Relaxed surfaces of Be2SnSiP4 (I-4)

Miller indices refer to the conventional cell with roughly a = 5.3 Å, c = 10.6 Å. A slab's termination, or an adsorbate's site, needn't be the most stable one. Unless it was free, the lattice is the bulk crystal's, which may come from another functional.

A (100) slab (8 Be, 16 P, 4 Si and 4 Sn atoms), relaxed in r2SCAN:
32
Lattice="5.2623 0 0 0 10.5408 0 0 0 25.1333" pbc="T T F"
P 1.96 1.836 7.242
P 3.63 3.394 7.402
Sn 3.09 10.345 8.488
Si 0.126 2.535 8.669
Be 2.921 4.842 8.793
Be 4.786 8.438 9.075
P 3.729 6.679 9.686
P 1.429 3.91 9.887
P 1.233 9.288 9.97
P 4.148 1.355 10.172
Be 2.702 2.625 11.243
Si 2.53 7.924 11.228
Be 0.057 0.009 11.296
Sn 5.208 5.321 11.254
P 1.265 1.428 12.409
P 4.106 9.125 12.426
P 3.788 3.855 12.707
P 1.366 6.699 12.724
Be 2.574 5.279 13.838
Sn 2.686 0.051 13.88
Si 0.102 2.654 13.905
Be 5.191 7.896 13.891
P 3.745 6.625 14.962
P 1.399 4.018 15.163
P 1.202 9.181 15.246
P 4.164 1.409 15.447
Be 3.108 3.168 16.059
Be 4.973 10.113 16.34
Si 2.505 7.805 16.464
Sn 4.804 5.075 16.645
P 4.263 8.665 17.732
P 0.671 7.106 17.892

A (100) slab with H added as an adsorbate (16 Be, 1 H, 32 P, 8 Si and 8 Sn atoms, net moment 1 μB), relaxed in r2SCAN with the first 32 atoms held:
65
Lattice="10.5245 0 0 0 10.5408 0 0 0 25.1333" pbc="T T F"
P 1.96 1.836 5.992
P 7.222 1.836 5.992
P 3.63 3.394 6.152
P 8.892 3.394 6.152
Sn 3.09 10.345 7.238
Sn 8.352 10.345 7.238
Si 0.126 2.535 7.419
Si 5.388 2.535 7.419
Be 2.921 4.842 7.543
Be 8.183 4.842 7.543
Be 4.786 8.438 7.825
Be 10.048 8.438 7.825
P 3.729 6.679 8.436
P 8.992 6.679 8.436
P 1.429 3.91 8.637
P 6.691 3.91 8.637
P 1.233 9.288 8.72
P 6.495 9.288 8.72
P 4.148 1.355 8.922
P 9.411 1.355 8.922
Be 0.057 0.009 10.046
Be 5.32 0.009 10.046
Be 2.702 2.625 9.993
Be 7.964 2.625 9.993
Sn 5.208 5.321 10.004
Sn 10.47 5.321 10.004
Si 2.53 7.924 9.978
Si 7.792 7.924 9.978
P 1.265 1.428 11.159
P 6.527 1.428 11.159
P 4.106 9.125 11.176
P 9.368 9.125 11.176
P 9.006 3.896 11.432
P 3.779 3.863 11.463
P 1.394 6.675 11.497
P 6.62 6.707 11.479
Sn 2.692 0.019 12.581
Sn 7.964 0.061 12.609
Si 0.048 2.703 12.595
Be 7.8 5.291 12.623
Be 10.47 7.885 12.629
Si 5.326 2.67 12.678
Be 2.614 5.245 12.671
Be 5.189 7.876 12.674
P 9.022 6.638 13.726
P 3.817 6.553 13.836
P 1.393 3.933 13.924
P 6.612 4.032 13.96
P 1.215 9.162 13.957
P 6.492 9.216 13.989
P 9.42 1.445 14.127
P 4.1 1.38 14.191
Be 2.21 2.168 14.826
Be 8.329 3.158 14.766
Be 0.322 0.137 15.149
Be 4.977 10.15 15.052
Si 2.636 7.882 15.209
Si 7.812 7.876 15.214
Sn 10.064 5.056 15.399
H 1.405 1.176 15.603
Sn 4.893 5.109 15.72
P 9.816 8.798 16.206
P 4.354 8.762 16.514
P 0.724 7.18 16.556
P 6.106 7.284 16.694

A (100) slab with H added as an adsorbate (16 Be, 1 H, 32 P, 8 Si and 8 Sn atoms, net moment 0.5 μB), relaxed in r2SCAN with the first 32 atoms held:
65
Lattice="10.5245 0 0 0 10.5408 0 0 0 25.1333" pbc="T T F"
P 1.96 1.836 5.992
P 7.222 1.836 5.992
P 3.63 3.394 6.152
P 8.892 3.394 6.152
Sn 3.09 10.345 7.238
Sn 8.352 10.345 7.238
Si 0.126 2.535 7.419
Si 5.388 2.535 7.419
Be 2.921 4.842 7.543
Be 8.183 4.842 7.543
Be 4.786 8.438 7.825
Be 10.048 8.438 7.825
P 3.729 6.679 8.436
P 8.992 6.679 8.436
P 1.429 3.91 8.637
P 6.691 3.91 8.637
P 1.233 9.288 8.72
P 6.495 9.288 8.72
P 4.148 1.355 8.922
P 9.411 1.355 8.922
Be 0.057 0.009 10.046
Be 5.32 0.009 10.046
Be 2.702 2.625 9.993
Be 7.964 2.625 9.993
Sn 5.208 5.321 10.004
Sn 10.47 5.321 10.004
Si 2.53 7.924 9.978
Si 7.792 7.924 9.978
P 1.265 1.428 11.159
P 6.527 1.428 11.159
P 4.106 9.125 11.176
P 9.368 9.125 11.176
P 3.782 3.863 11.455
P 9.037 3.864 11.46
P 1.365 6.703 11.479
P 6.63 6.695 11.475
Sn 2.692 0.04 12.623
Sn 7.975 0.073 12.605
Be 2.578 5.283 12.593
Be 7.827 5.285 12.611
Be 5.194 7.896 12.624
Be 10.443 7.895 12.646
Si 0.087 2.664 12.651
Si 5.356 2.677 12.654
P 3.774 6.608 13.735
P 8.995 6.635 13.746
P 1.378 4.033 13.903
P 6.645 4.02 13.932
P 6.481 9.186 13.932
P 1.199 9.185 13.999
P 4.155 1.429 14.174
P 9.431 1.41 14.196
Be 3.095 3.173 14.741
Be 8.36 3.157 14.787
Be 5.064 10.221 15.017
Be 10.236 10.116 15.097
Si 2.428 7.717 15.177
Si 7.786 7.872 15.226
Sn 10.044 5.051 15.409
Sn 4.77 5.003 15.452
P 4.373 8.63 16.28
P 9.541 8.691 16.521
P 0.665 7.102 16.648
P 6.023 7.147 16.64
H 3.972 8.962 17.595

A (100) slab with H added as an adsorbate (16 Be, 1 H, 32 P, 8 Si and 8 Sn atoms, net moment 1 μB), relaxed in r2SCAN with the first 32 atoms held:
65
Lattice="10.5245 0 0 0 10.5408 0 0 0 25.1333" pbc="T T F"
P 1.96 1.836 5.992
P 7.222 1.836 5.992
P 3.63 3.394 6.152
P 8.892 3.394 6.152
Sn 3.09 10.345 7.238
Sn 8.352 10.345 7.238
Si 0.126 2.535 7.419
Si 5.388 2.535 7.419
Be 2.921 4.842 7.543
Be 8.183 4.842 7.543
Be 4.786 8.438 7.825
Be 10.048 8.438 7.825
P 3.729 6.679 8.436
P 8.992 6.679 8.436
P 1.429 3.91 8.637
P 6.691 3.91 8.637
P 1.233 9.288 8.72
P 6.495 9.288 8.72
P 4.148 1.355 8.922
P 9.411 1.355 8.922
Be 0.057 0.009 10.046
Be 5.32 0.009 10.046
Be 2.702 2.625 9.993
Be 7.964 2.625 9.993
Sn 5.208 5.321 10.004
Sn 10.47 5.321 10.004
Si 2.53 7.924 9.978
Si 7.792 7.924 9.978
P 1.265 1.428 11.159
P 6.527 1.428 11.159
P 4.106 9.125 11.176
P 9.368 9.125 11.176
P 9.023 3.869 11.449
P 3.783 3.867 11.458
P 1.384 6.693 11.489
P 6.624 6.701 11.48
Sn 2.677 0.032 12.606
Sn 7.957 0.061 12.617
Si 0.072 2.662 12.624
Si 5.339 2.661 12.647
Be 2.596 5.27 12.633
Be 7.828 5.298 12.614
Be 10.457 7.89 12.645
Be 5.195 7.89 12.664
P 8.991 6.66 13.744
P 3.784 6.58 13.82
P 1.349 4.01 13.876
P 6.663 3.99 13.93
P 1.221 9.162 13.989
P 6.471 9.214 13.979
P 4.13 1.399 14.138
P 9.437 1.409 14.185
Be 2.916 3.006 14.84
Be 8.386 3.161 14.818
Be 4.983 10.184 15.048
Be 10.284 10.135 15.082
Si 2.538 7.835 15.252
Si 7.815 7.925 15.251
Sn 10.068 5.093 15.396
Sn 5.116 5.307 15.582
H 3.578 3.775 15.834
P 9.604 8.718 16.511
P 4.266 8.828 16.499
P 0.71 7.124 16.653
P 6.061 7.465 16.789

A (100) slab with H added as an adsorbate (16 Be, 1 H, 32 P, 8 Si and 8 Sn atoms, net moment 1 μB), relaxed in r2SCAN with the first 32 atoms held:
65
Lattice="10.5245 0 0 0 10.5408 0 0 0 25.1333" pbc="T T F"
P 1.96 1.836 5.992
P 7.222 1.836 5.992
P 3.63 3.394 6.152
P 8.892 3.394 6.152
Sn 3.09 10.345 7.238
Sn 8.352 10.345 7.238
Si 0.126 2.535 7.419
Si 5.388 2.535 7.419
Be 2.921 4.842 7.543
Be 8.183 4.842 7.543
Be 4.786 8.438 7.825
Be 10.048 8.438 7.825
P 3.729 6.679 8.436
P 8.992 6.679 8.436
P 1.429 3.91 8.637
P 6.691 3.91 8.637
P 1.233 9.288 8.72
P 6.495 9.288 8.72
P 4.148 1.355 8.922
P 9.411 1.355 8.922
Be 0.057 0.009 10.046
Be 5.32 0.009 10.046
Be 2.702 2.625 9.993
Be 7.964 2.625 9.993
Sn 5.208 5.321 10.004
Sn 10.47 5.321 10.004
Si 2.53 7.924 9.978
Si 7.792 7.924 9.978
P 1.265 1.428 11.159
P 6.527 1.428 11.159
P 4.106 9.125 11.176
P 9.368 9.125 11.176
P 3.788 3.857 11.452
P 9.024 3.87 11.452
P 1.384 6.692 11.484
P 6.626 6.7 11.477
Sn 2.692 0.044 12.618
Sn 7.985 0.09 12.605
Si 0.088 2.683 12.633
Be 2.598 5.262 12.606
Be 7.808 5.284 12.616
Be 10.468 7.896 12.635
Si 5.339 2.654 12.666
Be 5.193 7.88 12.651
P 9.021 6.623 13.721
P 3.784 6.569 13.783
P 1.421 3.993 13.878
P 6.628 4.014 13.953
P 1.216 9.171 13.987
P 6.499 9.221 13.959
P 4.131 1.415 14.18
P 9.444 1.421 14.186
Be 8.358 3.158 14.805
Be 2.417 2.463 15.029
Be 5.007 10.185 15.031
Be 10.332 10.189 15.122
Si 2.505 7.792 15.216
Si 7.894 7.933 15.174
Sn 10.102 5.043 15.373
Sn 4.74 4.942 15.581
H 1.817 1.823 16.074
P 5.9 7.202 16.284
P 4.312 8.724 16.427
P 9.605 8.71 16.506
P 0.703 7.097 16.639

A (100) slab with H added as an adsorbate (16 Be, 1 H, 32 P, 8 Si and 8 Sn atoms, net moment 1 μB), relaxed in r2SCAN with the first 32 atoms held:
65
Lattice="10.5245 0 0 0 10.5408 0 0 0 25.1333" pbc="T T F"
P 1.96 1.836 5.992
P 7.222 1.836 5.992
P 3.63 3.394 6.152
P 8.892 3.394 6.152
Sn 3.09 10.345 7.238
Sn 8.352 10.345 7.238
Si 0.126 2.535 7.419
Si 5.388 2.535 7.419
Be 2.921 4.842 7.543
Be 8.183 4.842 7.543
Be 4.786 8.438 7.825
Be 10.048 8.438 7.825
P 3.729 6.679 8.436
P 8.992 6.679 8.436
P 1.429 3.91 8.637
P 6.691 3.91 8.637
P 1.233 9.288 8.72
P 6.495 9.288 8.72
P 4.148 1.355 8.922
P 9.411 1.355 8.922
Be 0.057 0.009 10.046
Be 5.32 0.009 10.046
Be 2.702 2.625 9.993
Be 7.964 2.625 9.993
Sn 5.208 5.321 10.004
Sn 10.47 5.321 10.004
Si 2.53 7.924 9.978
Si 7.792 7.924 9.978
P 1.265 1.428 11.159
P 6.527 1.428 11.159
P 4.106 9.125 11.176
P 9.368 9.125 11.176
P 9.048 3.862 11.45
P 3.783 3.858 11.456
P 1.367 6.701 11.473
P 6.624 6.701 11.473
Sn 2.662 0.029 12.638
Sn 7.984 0.076 12.638
Si 5.349 2.644 12.649
Be 2.573 5.287 12.587
Be 7.817 5.272 12.576
Be 5.198 7.9 12.643
Be 10.462 7.904 12.641
Si 0.091 2.659 12.651
P 3.751 6.619 13.724
P 9.01 6.605 13.699
P 1.405 4.02 13.902
P 6.645 4.01 13.909
P 1.144 9.182 14.008
P 6.484 9.198 13.999
P 4.153 1.399 14.19
P 9.455 1.415 14.188
Be 3.054 3.106 14.849
Be 8.357 3.136 14.768
Be 4.979 10.124 15.085
Si 7.734 7.755 15.186
Si 2.543 7.856 15.188
Sn 4.789 5.048 15.407
Sn 10.056 5.032 15.383
Be 0.195 10.533 15.426
P 9.67 8.646 16.226
H 1.011 0.685 16.286
P 4.282 8.676 16.486
P 0.661 7.103 16.575
P 5.932 7.097 16.647

A (100) slab (16 Be, 32 P, 8 Si and 8 Sn atoms), relaxed in r2SCAN with the first 32 atoms held:
64
Lattice="10.5245 0 0 0 10.5408 0 0 0 25.1333" pbc="T T F"
P 1.96 1.836 5.992
P 7.222 1.836 5.992
P 3.63 3.394 6.152
P 8.892 3.394 6.152
Sn 3.09 10.345 7.238
Sn 8.352 10.345 7.238
Si 0.126 2.535 7.419
Si 5.388 2.535 7.419
Be 2.921 4.842 7.543
Be 8.183 4.842 7.543
Be 4.786 8.438 7.825
Be 10.048 8.438 7.825
P 3.729 6.679 8.436
P 8.992 6.679 8.436
P 1.429 3.91 8.637
P 6.691 3.91 8.637
P 1.233 9.288 8.72
P 6.495 9.288 8.72
P 4.148 1.355 8.922
P 9.411 1.355 8.922
Be 0.057 0.009 10.046
Be 5.32 0.009 10.046
Be 2.702 2.625 9.993
Be 7.964 2.625 9.993
Sn 5.208 5.321 10.004
Sn 10.47 5.321 10.004
Si 2.53 7.924 9.978
Si 7.792 7.924 9.978
P 1.265 1.428 11.159
P 6.527 1.428 11.159
P 4.106 9.125 11.176
P 9.368 9.125 11.176
P 3.787 3.856 11.458
P 9.05 3.854 11.456
P 1.366 6.698 11.474
P 6.629 6.698 11.474
Sn 2.684 0.05 12.63
Sn 7.948 0.051 12.631
Be 2.573 5.281 12.589
Be 7.836 5.278 12.588
Be 5.191 7.895 12.64
Be 10.453 7.895 12.64
Si 0.101 2.654 12.656
Si 5.363 2.654 12.655
P 3.743 6.627 13.713
P 9.006 6.624 13.712
P 1.399 4.018 13.914
P 6.661 4.015 13.915
P 1.199 9.179 13.997
P 6.463 9.179 13.996
P 4.163 1.408 14.197
P 9.423 1.41 14.199
Be 3.108 3.167 14.805
Be 8.37 3.169 14.817
Be 4.972 10.111 15.088
Be 10.231 10.113 15.087
Si 2.503 7.804 15.216
Si 7.764 7.802 15.215
Sn 4.803 5.075 15.393
Sn 10.067 5.075 15.396
P 4.262 8.666 16.481
P 9.521 8.667 16.48
P 0.667 7.11 16.645
P 5.93 7.103 16.641

A (100) slab (16 Be, 32 P, 8 Si and 8 Sn atoms), relaxed in HSE06+D4 with the first 32 atoms held:
64
Lattice="10.5245 0 0 0 10.5408 0 0 0 25.1333" pbc="T T F"
P 1.96 1.836 5.992
P 7.222 1.836 5.992
P 3.63 3.394 6.152
P 8.892 3.394 6.152
Sn 3.09 10.345 7.238
Sn 8.352 10.345 7.238
Si 0.126 2.535 7.419
Si 5.388 2.535 7.419
Be 2.921 4.842 7.543
Be 8.183 4.842 7.543
Be 4.786 8.438 7.825
Be 10.048 8.438 7.825
P 3.729 6.679 8.436
P 8.992 6.679 8.436
P 1.429 3.91 8.637
P 6.691 3.91 8.637
P 1.233 9.288 8.72
P 6.495 9.288 8.72
P 4.148 1.355 8.922
P 9.411 1.355 8.922
Be 0.057 0.009 10.046
Be 5.32 0.009 10.046
Be 2.702 2.625 9.993
Be 7.964 2.625 9.993
Sn 5.208 5.321 10.004
Sn 10.47 5.321 10.004
Si 2.53 7.924 9.978
Si 7.792 7.924 9.978
P 1.265 1.428 11.159
P 6.527 1.428 11.159
P 4.106 9.125 11.176
P 9.368 9.125 11.176
P 3.788 3.85 11.427
P 9.051 3.85 11.427
P 1.359 6.697 11.456
P 6.621 6.697 11.456
Be 2.566 5.272 12.525
Be 7.828 5.272 12.525
Sn 2.691 0.057 12.597
Sn 7.954 0.057 12.597
Si 0.097 2.653 12.624
Si 5.359 2.653 12.624
Be 5.192 7.896 12.601
Be 10.455 7.896 12.601
P 3.735 6.626 13.613
P 8.997 6.626 13.613
P 1.403 4.023 13.844
P 6.665 4.023 13.844
P 1.193 9.185 13.923
P 6.455 9.185 13.923
P 4.158 1.416 14.15
P 9.42 1.416 14.15
Be 3.118 3.191 14.751
Be 8.381 3.191 14.751
Be 4.963 10.11 15.01
Be 10.225 10.11 15.01
Si 2.487 7.792 15.11
Si 7.75 7.792 15.11
Sn 4.802 5.084 15.271
Sn 10.064 5.084 15.271
P 4.241 8.646 16.362
P 9.503 8.646 16.362
P 0.65 7.092 16.509
P 5.912 7.092 16.509

A (100) slab with H added as an adsorbate (16 Be, 1 H, 32 P, 8 Si and 8 Sn atoms, net moment 1 μB), relaxed in HSE06+D4 with the first 32 atoms held:
65
Lattice="10.5245 0 0 0 10.5408 0 0 0 25.1333" pbc="T T F"
P 1.96 1.836 5.992
P 7.222 1.836 5.992
P 3.63 3.394 6.152
P 8.892 3.394 6.152
Sn 3.09 10.345 7.238
Sn 8.352 10.345 7.238
Si 0.126 2.535 7.419
Si 5.388 2.535 7.419
Be 2.921 4.842 7.543
Be 8.183 4.842 7.543
Be 4.786 8.438 7.825
Be 10.048 8.438 7.825
P 3.729 6.679 8.436
P 8.992 6.679 8.436
P 1.429 3.91 8.637
P 6.691 3.91 8.637
P 1.233 9.288 8.72
P 6.495 9.288 8.72
P 4.148 1.355 8.922
P 9.411 1.355 8.922
Be 0.057 0.009 10.046
Be 5.32 0.009 10.046
Be 2.702 2.625 9.993
Be 7.964 2.625 9.993
Sn 5.208 5.321 10.004
Sn 10.47 5.321 10.004
Si 2.53 7.924 9.978
Si 7.792 7.924 9.978
P 1.265 1.428 11.159
P 6.527 1.428 11.159
P 4.106 9.125 11.176
P 9.368 9.125 11.176
P 3.779 3.859 11.432
P 9.003 3.894 11.404
P 1.387 6.672 11.48
P 6.611 6.707 11.461
Sn 2.696 0.025 12.55
Sn 7.971 0.067 12.578
Si 0.042 2.706 12.56
Si 5.324 2.675 12.645
Be 2.61 5.24 12.611
Be 7.792 5.286 12.565
Be 5.186 7.875 12.634
Be 10.469 7.884 12.587
P 9.013 6.642 13.634
P 3.813 6.551 13.744
P 1.402 3.935 13.86
P 6.617 4.041 13.9
P 1.206 9.162 13.884
P 6.48 9.217 13.911
P 4.1 1.385 14.144
P 9.418 1.45 14.081
Be 8.342 3.18 14.709
Be 2.201 2.16 14.758
Be 4.961 10.136 14.966
Be 0.317 0.131 15.077
Si 2.615 7.865 15.109
Si 7.79 7.864 15.113
Sn 10.07 5.069 15.28
H 1.41 1.163 15.534
Sn 4.877 5.11 15.614
P 9.803 8.786 16.072
P 0.714 7.168 16.435
P 4.335 8.738 16.401
P 6.085 7.27 16.575

A (100) slab with H added as an adsorbate (16 Be, 1 H, 32 P, 8 Si and 8 Sn atoms, net moment 1 μB), relaxed in HSE06+D4 with the first 32 atoms held:
65
Lattice="10.5245 0 0 0 10.5408 0 0 0 25.1333" pbc="T T F"
P 1.96 1.836 5.992
P 7.222 1.836 5.992
P 3.63 3.394 6.152
P 8.892 3.394 6.152
Sn 3.09 10.345 7.238
Sn 8.352 10.345 7.238
Si 0.126 2.535 7.419
Si 5.388 2.535 7.419
Be 2.921 4.842 7.543
Be 8.183 4.842 7.543
Be 4.786 8.438 7.825
Be 10.048 8.438 7.825
P 3.729 6.679 8.436
P 8.992 6.679 8.436
P 1.429 3.91 8.637
P 6.691 3.91 8.637
P 1.233 9.288 8.72
P 6.495 9.288 8.72
P 4.148 1.355 8.922
P 9.411 1.355 8.922
Be 0.057 0.009 10.046
Be 5.32 0.009 10.046
Be 2.702 2.625 9.993
Be 7.964 2.625 9.993
Sn 5.208 5.321 10.004
Sn 10.47 5.321 10.004
Si 2.53 7.924 9.978
Si 7.792 7.924 9.978
P 1.265 1.428 11.159
P 6.527 1.428 11.159
P 4.106 9.125 11.176
P 9.368 9.125 11.176
P 3.783 3.859 11.426
P 9.032 3.862 11.429
P 1.358 6.704 11.46
P 6.622 6.695 11.459
Be 2.577 5.281 12.53
Sn 2.697 0.044 12.589
Sn 7.98 0.082 12.571
Si 0.081 2.669 12.614
Si 5.351 2.684 12.629
Be 7.819 5.278 12.557
Be 5.193 7.893 12.594
Be 10.446 7.895 12.607
P 3.776 6.594 13.656
P 8.989 6.639 13.655
P 1.384 4.039 13.824
P 6.65 4.027 13.879
P 1.199 9.184 13.93
P 6.487 9.192 13.869
P 4.155 1.419 14.121
P 9.431 1.409 14.148
Be 3.111 3.18 14.642
Be 8.37 3.17 14.729
Be 5.055 10.209 14.929
Be 10.239 10.115 15.016
Si 2.424 7.701 15.076
Si 7.778 7.86 15.137
Sn 10.051 5.06 15.283
Sn 4.756 4.983 15.367
P 4.362 8.598 16.155
P 9.549 8.666 16.401
P 0.661 7.079 16.525
P 6.02 7.138 16.523
H 3.968 8.943 17.468

A (102) slab (12 Be, 24 P, 6 Si and 6 Sn atoms), relaxed in r2SCAN with the first 16 atoms held:
48
Lattice="5.2645 0 0 0 14.8963 0 0 0 23.9035" pbc="T T F"
P 3.833 2.041 10.948
P 4.11 5.615 10.864
Sn 0 0.006 11.004
Be 0 3.73 11.004
Be 0 7.454 11.004
Si 0 11.178 11.004
P 3.786 12.9 11.028
P 4.064 9.26 11.177
P 1.478 11.203 12.726
P 1.2 7.629 12.81
Si 2.632 1.869 12.866
P 1.154 3.591 12.89
Sn 2.632 5.594 12.866
Be 2.632 9.318 12.866
Be 2.632 13.042 12.866
P 1.432 14.848 13.039
P 4.129 9.335 7
P 3.758 1.631 7.137
P 3.68 5.785 7.137
P 3.85 12.959 7.232
Sn 4.945 3.723 7.641
Be 4.944 7.507 7.665
Be 4.954 11.168 7.66
Si 4.919 14.73 7.742
P 1.499 0.018 8.98
Sn 2.726 9.342 9.013
Be 2.638 1.866 9.106
Si 2.634 5.624 9.133
P 1.229 11.367 9.103
Be 2.63 13.035 9.119
P 1.193 7.347 9.169
P 1.473 3.667 9.32
P 4.111 1.904 14.614
Be 5.26 0.049 14.723
P 3.795 9.139 14.728
P 3.917 13.225 14.653
Be 0.044 3.739 14.799
Si 0.048 7.439 14.806
Sn 0.014 11.118 14.767
P 4.068 5.531 14.933
Si 2.299 13.037 16.134
Be 2.305 5.686 16.176
Be 2.335 9.259 16.207
Sn 2.257 1.986 16.289
P 1.267 7.497 16.623
P 1.046 14.732 16.743
P 1.082 4.012 16.768
P 1.458 11.149 16.853

A (110) slab (6 Be, 12 P, 3 Si and 3 Sn atoms), relaxed in r2SCAN with the first 8 atoms held:
24
Lattice="6.4512 0 0 -2.155 6.0806 0 0 0 23.8156" pbc="T T F"
Be 0 0 10.895
P -0.183 2.168 10.928
Sn 2.148 3.04 10.895
P 2.192 5.529 10.863
P -1.031 5.246 12.56
Si 3.226 0 12.757
Be -1.077 3.04 12.757
P 3.31 2.259 12.953
P 1.804 5.266 7.008
P -0.031 2.514 7.109
Sn 6.109 0.09 7.518
Be 1.911 3.267 7.592
P 3.273 2.199 8.817
Si -1.071 3.033 9.018
Be 1.12 6.075 8.982
P -0.936 5.288 9.212
P 0.097 2.486 14.576
P 1.978 5.189 14.631
Sn -0.004 0.009 14.652
Be 2.202 3.029 14.694
Be 2.981 0.18 16.066
Si 5.062 3.212 16.059
P 3.189 2.273 16.572
P -1.037 5.3 16.755

A (114) slab (10 Be, 20 P, 5 Si and 5 Sn atoms), relaxed in r2SCAN with the first 16 atoms held:
40
Lattice="7.4452 0 0 3.7226 9.1209 0 0 0 24.0027" pbc="T T F"
P 9.11 5.3 10.325
Si 1.861 3.041 10.412
Be 5.584 3.041 10.412
P 5.78 5.247 10.363
P 3.755 8.57 11.441
Sn 3.723 6.082 11.487
Be 7.445 6.082 11.487
P 7.412 8.25 11.668
P 2.058 2.208 12.513
P 5.388 2.262 12.475
Be 1.861 0.002 12.562
Si 5.584 0.002 12.562
Be 3.723 3.044 13.637
Sn 7.445 3.044 13.637
P 7.478 5.532 13.591
P 3.69 5.211 13.818
P 3.761 5.527 7.028
P 7.431 5.813 7.015
Sn 8.309 3.559 7.338
Be 3.354 3.649 7.635
P 5.42 8.358 8.061
Si 5.555 6.11 8.242
Be 9.404 6.051 8.239
P 9.62 8.112 8.742
Be 0.151 0.12 9.232
P 3.789 2.492 9.329
Sn 7.411 9.091 9.258
P 7.411 2.274 9.41
P 5.561 8.344 14.641
Si 5.628 6.081 14.729
Be 9.269 6.125 14.677
P 9.39 8.323 14.686
Be 0.042 0.02 15.298
P 3.708 2.493 15.826
P 7.365 2.024 16.035
Si 1.71 3.335 16.338
Sn 7.447 8.986 16.33
Be 5.651 3.311 16.367
P 8.515 5.368 16.718
P 6.259 5.28 16.788

A (121) slab (10 Be, 20 P, 5 Si and 5 Sn atoms), relaxed in r2SCAN with the first 15 atoms held:
40
Lattice="6.4512 0 0 -0.0069 9.8513 0 0 0 25.5543" pbc="T T F"
P 4.252 4.745 10.768
Be 2.148 4.222 10.947
P 3.172 8.587 11.388
Si 1.071 7.74 11.521
P 2.331 2.202 11.735
Sn 0 1.407 12.096
P 0.986 5.574 12.193
Be 5.374 4.925 12.67
P 6.4 8.967 13.066
Be 4.296 8.443 13.244
P 5.327 2.957 13.685
Si 3.226 2.11 13.819
P 4.479 6.424 14.033
Sn 2.148 5.628 14.393
P 3.134 9.795 14.491
P 4.173 4.24 7.242
P 3.306 6.304 7.486
Sn 2.323 2.69 7.92
P 2.281 0.328 8.268
Be 1.414 6.251 8.476
Be 0.343 0.097 8.982
P 0.891 4.314 9.06
Si 5.247 3.557 9.212
P 0.224 7.829 9.403
Sn 4.272 7.002 9.72
P 5.262 1.34 9.799
Be 3.195 0.699 10.333
Be 1.067 9.139 14.922
P 2.076 3.335 15.337
Be 6.398 2.894 15.611
P 0.897 7.154 15.925
P 0.178 0.845 16.23
Si 5.257 6.189 16.172
Sn 4.399 9.719 16.751
Be 3.519 3.243 16.927
P 5.405 4.167 17.044
Be 2.193 7.784 17.435
Si 1.652 0.15 17.729
P 4.236 7.453 17.742
P 3.245 1.547 18.252

A (123) slab (24 Be, 48 P, 12 Si and 12 Sn atoms), relaxed in r2SCAN with the first 36 atoms held:
96
Lattice="6.4512 0 0 2.155 23.1484 0 0 0 26.0141" pbc="T T F"
Sn 6.458 9.58 11.051
Sn 4.31 21.154 11.051
P 3.317 0.196 11.264
P 1.169 11.77 11.264
Si 3.232 7.784 11.54
Si 7.536 19.358 11.54
P 4.127 9.84 11.885
P 8.43 21.415 11.885
Be 6.458 5.988 12.029
Be 4.31 17.562 12.029
P 1.131 7.813 12.397
P 5.434 19.388 12.397
Be 3.232 4.192 12.518
Be 7.536 15.766 12.518
P 4.354 6.101 12.57
P 2.206 17.675 12.57
Sn 6.458 2.396 13.007
Sn 4.31 13.97 13.007
P 1.169 4.586 13.22
P 5.472 16.161 13.22
Si 3.232 0.6 13.496
Si 7.536 12.174 13.496
P 4.127 2.657 13.841
P 1.979 14.231 13.841
Be 4.31 10.378 13.985
Be 2.162 21.952 13.985
P 1.131 0.63 14.353
P 5.434 12.204 14.353
Be 1.084 8.582 14.474
P 2.206 10.492 14.526
Be 5.387 20.156 14.474
P 6.509 22.066 14.526
Sn 4.31 6.786 14.963
Sn 2.162 18.361 14.963
P 5.472 8.977 15.176
P 3.324 20.551 15.176
P 5.336 3.353 7.345
Sn 4.359 1.151 7.445
P 3.577 13.209 7.624
P 5.82 12.909 7.777
P 1.918 1.068 7.864
Si 3.342 22.202 8.13
Si 5.341 10.854 8.159
Sn 2.156 5.092 8.527
P 6.489 8.974 8.508
Be 2.145 9.207 8.543
P 3.207 11.07 8.486
Sn 6.551 16.523 8.467
P 7.62 22.247 8.466
P 4.427 20.302 8.581
Be 6.564 20.446 8.581
Be 5.31 7.184 9.065
Be 3.234 18.505 9.08
P 3.224 7.502 9.282
P 7.6 18.805 9.343
Si 5.309 3.503 9.57
Si 3.231 14.71 9.6
P 4.265 16.771 9.757
P 6.36 5.51 9.872
Be 2.174 1.687 10.123
Be 6.455 13.205 10.12
P 7.573 15.019 10.338
P 3.213 3.565 10.418
P 6.487 1.786 10.584
Be 7.548 23.032 10.643
Be 3.24 11.414 10.7
P 4.415 13.209 10.737
Si 1.15 4.912 15.461
Si 5.43 16.47 15.485
P 1.969 7.018 15.764
P 6.273 18.568 15.783
Be 2.12 14.699 16.048
Be 4.185 3.246 16.08
P 5.478 5.011 16.296
Be 5.415 12.975 16.277
P 3.307 16.556 16.297
Be 1.104 1.459 16.419
P 5.446 1.68 16.614
P 2.153 3.366 16.637
P 6.486 14.866 16.655
Sn 2.206 11.166 17.031
Sn 6.333 22.716 17.018
P 3.407 13.33 17.058
Si 5.329 9.399 17.445
Si 3.184 21.025 17.424
Be 5.952 6.426 17.71
Be 1.871 7.971 17.666
P 6.243 11.498 17.669
Be 3.765 18.008 17.682
Be 6.148 19.561 17.674
P 4.007 23.087 17.809
P 7.568 20.99 18.328
P 3.288 9.382 18.38
P 4.307 19.582 18.75
P 6.496 8.016 18.768
Sn 5.285 13.75 18.872
